Relaxed structures from a DFT study of SiH3Cl adsorbed on Ni/Si-terminated NiSi(010) (axes b < a < c)

They can include metastable forms and reference structures, such as a clean host or a free molecule. Learned potentials proposed many of the starting structures, and made any amorphous part.

A slab (ClH3Ni40Si41), relaxed in rev-vdW-DF2 with the first 32 atoms held:
85
Lattice="11.2008 0 0 -5.6004 10.3126 0 0 0 22.5" pbc="T T F"
Ni 1.742 0.04 6
Ni 7.342 0.04 6
Si -0.473 0.931 6
Si 5.128 0.931 6
Ni 1.058 2.618 6
Ni 6.659 2.618 6
Si 3.273 3.509 6
Si 8.873 3.509 6
Ni 1.742 5.196 6
Ni 7.343 5.196 6
Si -0.473 6.087 6
Si 5.128 6.087 6
Ni 1.058 7.774 6
Ni 6.659 7.774 6
Si -2.328 8.666 6
Si 3.273 8.666 6
Si 2.328 1.647 7.682
Si 7.928 1.647 7.682
Ni -1.058 2.538 7.682
Ni 4.542 2.538 7.682
Si 0.473 4.225 7.682
Si 6.073 4.225 7.682
Ni -1.742 5.117 7.682
Ni 3.858 5.117 7.682
Si -3.273 6.803 7.682
Si 2.328 6.803 7.682
Ni -1.058 7.695 7.682
Ni 4.542 7.695 7.682
Si 0.473 9.382 7.682
Si 6.073 9.382 7.682
Ni -1.742 10.273 7.682
Ni 3.858 10.273 7.682
Ni 1.755 0.046 9.35
Si -0.438 0.919 9.316
Ni 1.072 2.63 9.336
Si 8.844 3.538 9.326
Ni 1.749 5.203 9.35
Si 3.239 8.685 9.324
Ni 7.332 0.069 9.375
Si 5.128 0.963 9.356
Ni 6.654 2.643 9.352
Si 3.282 3.509 9.362
Ni 7.341 5.21 9.356
Si -0.479 6.097 9.361
Si 5.149 6.069 9.358
Ni 1.047 7.785 9.356
Ni 6.665 7.778 9.38
Si -2.332 8.664 9.357
Ni -1.051 2.537 10.892
Si 0.468 4.226 11.013
Ni 3.882 5.099 11.044
Si 2.348 6.788 11.028
Ni 4.53 7.724 10.959
Si 0.463 9.36 11.035
Si 6.054 9.409 11.026
Ni -1.737 10.296 11.019
Ni 3.871 10.301 10.996
Si 2.296 1.643 11.053
Si 7.93 1.699 11.064
Ni 4.527 2.538 11.096
Si 6.118 4.168 11.101
Ni -1.738 5.118 11.058
Si -3.281 6.755 11.086
Ni -1.089 7.703 11.054
Ni 7.37 0.071 12.542
Ni 1.686 0.095 12.601
Si 5.254 0.887 12.629
Ni 0.982 2.663 12.586
Ni 1.73 5.234 12.57
Si 5.189 6.126 12.566
Ni 1.089 7.805 12.572
Ni 6.633 7.828 12.554
Si 3.221 8.643 12.638
Si -0.473 0.924 12.687
Si 8.995 3.431 12.663
Si 3.121 3.477 12.666
Si -0.378 6.077 12.668
Si -2.438 8.69 12.65
Ni 6.761 2.64 12.829
Ni 7.331 5.159 12.777
H 7.638 5.529 14.307
H 6.306 2.518 14.359
Si 6.866 4.055 14.714
Cl 5.108 4.743 15.639
H 7.8 3.697 15.813

A slab (ClH3Ni40Si41), relaxed in rev-vdW-DF2 with the first 32 atoms held:
85
Lattice="11.2008 0 0 -5.6004 10.3126 0 0 0 22.5" pbc="T T F"
Ni 1.742 0.04 6
Ni 7.342 0.04 6
Si -0.473 0.931 6
Si 5.128 0.931 6
Ni 1.058 2.618 6
Ni 6.659 2.618 6
Si 3.273 3.509 6
Si 8.873 3.509 6
Ni 1.742 5.196 6
Ni 7.343 5.196 6
Si -0.473 6.087 6
Si 5.128 6.087 6
Ni 1.058 7.774 6
Ni 6.659 7.774 6
Si -2.328 8.666 6
Si 3.273 8.666 6
Si 2.328 1.647 7.682
Si 7.928 1.647 7.682
Ni -1.058 2.538 7.682
Ni 4.542 2.538 7.682
Si 0.473 4.225 7.682
Si 6.073 4.225 7.682
Ni -1.742 5.117 7.682
Ni 3.858 5.117 7.682
Si -3.273 6.803 7.682
Si 2.328 6.803 7.682
Ni -1.058 7.695 7.682
Ni 4.542 7.695 7.682
Si 0.473 9.382 7.682
Si 6.073 9.382 7.682
Ni -1.742 10.273 7.682
Ni 3.858 10.273 7.682
Ni 1.755 0.046 9.35
Si -0.438 0.918 9.317
Ni 1.072 2.63 9.336
Si 8.843 3.538 9.326
Si 3.239 8.685 9.324
Ni 7.332 0.069 9.375
Si 5.128 0.963 9.355
Ni 6.653 2.643 9.351
Si 3.282 3.51 9.362
Ni 1.748 5.203 9.35
Ni 7.341 5.21 9.356
Si -0.48 6.097 9.362
Si 5.148 6.069 9.358
Ni 1.047 7.785 9.356
Ni 6.664 7.777 9.38
Si -2.332 8.664 9.357
Ni -1.051 2.537 10.892
Si 0.467 4.227 11.012
Ni 3.882 5.099 11.045
Si 2.348 6.789 11.028
Ni 4.53 7.724 10.96
Si 0.462 9.359 11.034
Si 6.055 9.409 11.028
Ni -1.737 10.296 11.017
Ni 3.872 10.301 10.998
Si 2.296 1.643 11.052
Si 7.931 1.698 11.064
Ni 4.526 2.538 11.095
Si 6.118 4.168 11.101
Ni -1.739 5.118 11.059
Si -3.282 6.754 11.088
Ni -1.09 7.702 11.054
Ni 7.368 0.07 12.542
Ni 1.687 0.095 12.601
Si 5.252 0.887 12.629
Ni 0.982 2.663 12.584
Ni 1.729 5.234 12.569
Si 5.19 6.127 12.567
Ni 1.087 7.804 12.571
Ni 6.634 7.829 12.557
Si 3.219 8.643 12.638
Si -0.472 0.924 12.688
Si 8.993 3.431 12.663
Si 3.121 3.478 12.665
Si -0.379 6.077 12.669
Si -2.436 8.691 12.651
Ni 6.761 2.638 12.828
Ni 7.328 5.156 12.781
H 7.637 5.526 14.309
H 6.299 2.512 14.355
Si 6.861 4.05 14.714
Cl 5.104 4.739 15.639
H 7.791 3.686 15.815

A slab (ClH3Ni40Si41), relaxed in rev-vdW-DF2 with the first 32 atoms held:
85
Lattice="11.2008 0 0 -5.6004 10.3126 0 0 0 22.5" pbc="T T F"
Ni 1.742 0.04 6
Ni 7.342 0.04 6
Si -0.473 0.931 6
Si 5.128 0.931 6
Ni 1.058 2.618 6
Ni 6.659 2.618 6
Si 3.273 3.509 6
Si 8.873 3.509 6
Ni 1.742 5.196 6
Ni 7.343 5.196 6
Si -0.473 6.087 6
Si 5.128 6.087 6
Ni 1.058 7.774 6
Ni 6.659 7.774 6
Si -2.328 8.666 6
Si 3.273 8.666 6
Si 2.328 1.647 7.682
Si 7.928 1.647 7.682
Ni -1.058 2.538 7.682
Ni 4.542 2.538 7.682
Si 0.473 4.225 7.682
Si 6.073 4.225 7.682
Ni -1.742 5.117 7.682
Ni 3.858 5.117 7.682
Si -3.273 6.803 7.682
Si 2.328 6.803 7.682
Ni -1.058 7.695 7.682
Ni 4.542 7.695 7.682
Si 0.473 9.382 7.682
Si 6.073 9.382 7.682
Ni -1.742 10.273 7.682
Ni 3.858 10.273 7.682
Ni 7.346 0.048 9.341
Si -0.442 0.919 9.344
Si 8.842 3.528 9.328
Si -0.439 6.075 9.321
Ni 1.071 7.784 9.338
Si -2.354 8.694 9.33
Ni 1.745 0.054 9.354
Si 5.122 0.942 9.36
Ni 1.067 2.625 9.374
Ni 6.646 2.631 9.355
Si 3.272 3.508 9.362
Ni 1.755 5.201 9.357
Ni 7.331 5.223 9.38
Si 5.128 6.115 9.357
Ni 6.655 7.799 9.354
Si 3.273 8.659 9.352
Ni -1.047 7.699 10.9
Si 7.946 1.63 11.021
Ni -1.071 2.552 10.959
Si 0.451 4.238 11.034
Si 6.061 4.195 11.041
Ni -1.727 5.145 11.002
Ni 3.865 5.136 11.03
Si 0.486 9.385 11.019
Ni 3.877 10.26 10.992
Si 2.303 1.591 11.091
Ni 4.506 2.54 11.066
Si 2.308 6.807 11.055
Si -3.275 6.851 11.066
Ni 4.529 7.699 11.079
Si 6.105 9.343 11.094
Ni -1.729 10.283 11.062
Ni 7.374 5.222 12.541
Ni 7.353 0.079 12.584
Si -0.472 0.941 12.617
Ni 1.008 2.647 12.565
Ni 6.699 2.646 12.575
Si 3.137 3.517 12.643
Si 8.831 3.479 12.638
Ni 1.691 5.25 12.593
Si 5.265 6.055 12.615
Ni 1.006 7.826 12.589
Si -2.236 8.602 12.631
Si 5.237 0.92 12.673
Si -0.457 6.09 12.678
Si 3.158 8.642 12.682
Ni 1.708 -0.001 12.781
Ni 6.749 7.812 12.829
H 2.032 0.37 14.314
H 6.241 7.717 14.348
Si -4.352 9.232 14.738
H 5.685 9.726 15.525
Cl -2.914 8.613 16.119

A slab (ClH3Ni40Si41), relaxed in rev-vdW-DF2 with the first 32 atoms held:
85
Lattice="11.2008 0 0 -5.6004 10.3126 0 0 0 22.5" pbc="T T F"
Ni 1.742 0.04 6
Ni 7.342 0.04 6
Si -0.473 0.931 6
Si 5.128 0.931 6
Ni 1.058 2.618 6
Ni 6.659 2.618 6
Si 3.273 3.509 6
Si 8.873 3.509 6
Ni 1.742 5.196 6
Ni 7.343 5.196 6
Si -0.473 6.087 6
Si 5.128 6.087 6
Ni 1.058 7.774 6
Ni 6.659 7.774 6
Si -2.328 8.666 6
Si 3.273 8.666 6
Si 2.328 1.647 7.682
Si 7.928 1.647 7.682
Ni -1.058 2.538 7.682
Ni 4.542 2.538 7.682
Si 0.473 4.225 7.682
Si 6.073 4.225 7.682
Ni -1.742 5.117 7.682
Ni 3.858 5.117 7.682
Si -3.273 6.803 7.682
Si 2.328 6.803 7.682
Ni -1.058 7.695 7.682
Ni 4.542 7.695 7.682
Si 0.473 9.382 7.682
Si 6.073 9.382 7.682
Ni -1.742 10.273 7.682
Ni 3.858 10.273 7.682
Si -0.452 0.942 9.325
Ni 1.06 2.63 9.33
Ni 6.642 2.628 9.346
Si 3.265 3.528 9.34
Si 8.843 3.51 9.324
Ni 7.346 5.208 9.349
Si -0.466 6.109 9.349
Si 5.146 6.094 9.348
Si 3.24 8.664 9.342
Ni 1.757 0.044 9.375
Ni 7.327 0.043 9.376
Si 5.129 0.92 9.362
Ni 1.744 5.22 9.371
Ni 1.046 7.792 9.352
Ni 6.682 7.789 9.397
Si -2.308 8.672 9.365
Si 2.345 1.662 11.029
Si 7.905 1.665 11.038
Ni -1.099 2.543 10.986
Ni 4.532 2.553 11.002
Si 0.469 4.172 10.994
Si 6.069 4.223 11.037
Ni -1.733 5.103 10.995
Ni 3.879 5.13 11.028
Ni 4.525 7.698 10.998
Si 6.007 9.416 11.015
Ni 3.842 10.31 10.961
Si -3.252 6.773 11.061
Si 2.333 6.84 11.07
Ni -1.063 7.686 11.089
Si 0.485 9.328 11.1
Ni -1.709 10.281 11.084
Ni 1.647 0.131 12.542
Ni 1.754 5.194 12.514
Ni 6.625 7.827 12.521
Ni 7.348 0.08 12.585
Ni 1.049 2.65 12.574
Ni 6.671 2.676 12.603
Ni 7.345 5.214 12.592
Si -0.359 5.97 12.583
Si -2.495 8.74 12.625
Si 3.256 8.702 12.634
Si -0.486 0.953 12.68
Si 5.21 0.973 12.671
Si 3.21 3.463 12.676
Si 8.824 3.475 12.688
Si 5.213 6.06 12.667
Ni 1.074 7.769 12.832
H -1.608 8.836 14.057
H 1.418 7.502 14.33
Si -0.147 8.271 14.614
Cl -1.039 6.681 15.668
H 0.133 9.304 15.654

A slab (ClH3Ni40Si41), relaxed in rev-vdW-DF2 with the first 32 atoms held:
85
Lattice="11.2008 0 0 -5.6004 10.3126 0 0 0 22.5" pbc="T T F"
Ni 1.742 0.04 6
Ni 7.342 0.04 6
Si -0.473 0.931 6
Si 5.128 0.931 6
Ni 1.058 2.618 6
Ni 6.659 2.618 6
Si 3.273 3.509 6
Si 8.873 3.509 6
Ni 1.742 5.196 6
Ni 7.343 5.196 6
Si -0.473 6.087 6
Si 5.128 6.087 6
Ni 1.058 7.774 6
Ni 6.659 7.774 6
Si -2.328 8.666 6
Si 3.273 8.666 6
Si 2.328 1.647 7.682
Si 7.928 1.647 7.682
Ni -1.058 2.538 7.682
Ni 4.542 2.538 7.682
Si 0.473 4.225 7.682
Si 6.073 4.225 7.682
Ni -1.742 5.117 7.682
Ni 3.858 5.117 7.682
Si -3.273 6.803 7.682
Si 2.328 6.803 7.682
Ni -1.058 7.695 7.682
Ni 4.542 7.695 7.682
Si 0.473 9.382 7.682
Si 6.073 9.382 7.682
Ni -1.742 10.273 7.682
Ni 3.858 10.273 7.682
Si -0.434 0.925 9.318
Ni 1.078 2.633 9.338
Ni 6.641 2.627 9.341
Si 8.845 3.535 9.32
Ni 1.758 5.205 9.347
Si 5.139 6.078 9.349
Si 3.241 8.683 9.335
Ni 1.756 0.048 9.364
Ni 7.318 0.066 9.409
Si 5.105 0.948 9.365
Si 3.282 3.503 9.367
Ni 7.342 5.211 9.363
Si -0.47 6.098 9.351
Ni 1.048 7.784 9.36
Ni 6.661 7.781 9.364
Si -2.331 8.674 9.363
Ni -1.032 2.559 10.894
Si 7.971 1.74 11.04
Si 0.481 4.245 11.016
Si 6.093 4.163 11.037
Ni -1.729 5.133 11.033
Ni 3.89 5.096 11.048
Si 2.35 6.778 11.034
Ni 4.526 7.695 10.97
Si 0.439 9.349 11.05
Si 6.04 9.385 11.026
Ni 3.877 10.307 10.985
Si 2.289 1.655 11.07
Ni 4.508 2.537 11.117
Si -3.296 6.77 11.081
Ni -1.101 7.696 11.052
Ni -1.742 10.296 11.077
Ni 7.393 0.098 12.47
Ni 1.671 0.082 12.581
Si 5.29 0.947 12.617
Ni 0.981 2.684 12.595
Ni 7.333 5.129 12.631
Ni 1.719 5.247 12.594
Si 5.186 6.086 12.647
Ni 1.085 7.803 12.568
Ni 6.603 7.807 12.575
Si -2.483 8.654 12.649
Si 3.216 8.653 12.621
Si -0.455 0.933 12.659
Si 3.126 3.502 12.706
Si 9.009 3.47 12.664
Si -0.401 6.082 12.687
Ni 6.804 2.671 12.852
H 6.572 4.05 13.649
H 4.681 0.871 14.161
Si 5.822 2.049 14.747
H 4.749 2.805 15.466
Cl 6.785 0.905 16.183
